Relaxed surfaces of Bi3In3Na2 (P3m1)

Miller indices refer to the conventional cell with roughly a = 4.8 Å, c = 12.4 Å. A slab's termination, or an adsorbate's site, needn't be the most stable one. Unless it was free, the lattice is the bulk crystal's, which may come from another functional.

A (0001) slab (6 Bi, 6 In and 4 Na atoms), relaxed in PBEsol with the first 6 atoms held:
16
Lattice="4.7322 0 0 0 8.1964 0 0 0 28.0423" pbc="T T F"
Na 2.366 1.366 12.064
Na 0 5.464 12.064
In 0 2.732 13.598
In 2.366 6.83 13.598
Bi 0 0 14.674
Bi 2.366 4.098 14.674
Na 2.366 1.382 7.896
Bi 2.366 4.115 9.405
Bi 0 8.183 9.421
In 0 2.75 10.62
In 2.366 6.815 10.597
In 2.366 4.066 17.645
In 0 0.035 17.658
Bi 0 2.729 18.746
Bi 2.366 6.835 18.68
Na 0 5.486 20.244

A (0001) slab (3 Bi, 3 In and 2 Na atoms), relaxed in PBEsol with the first 2 atoms held:
8
Lattice="4.7322 0 0 -2.3661 4.0982 0 0 0 26.048" pbc="T T F"
In 0 2.732 11.603
Bi 0 0 12.68
Bi 0 0 7.449
In 0 2.732 8.565
Na 2.366 1.366 9.955
In 0 0 15.589
Bi 0 2.732 16.779
Na 2.366 1.366 18.284
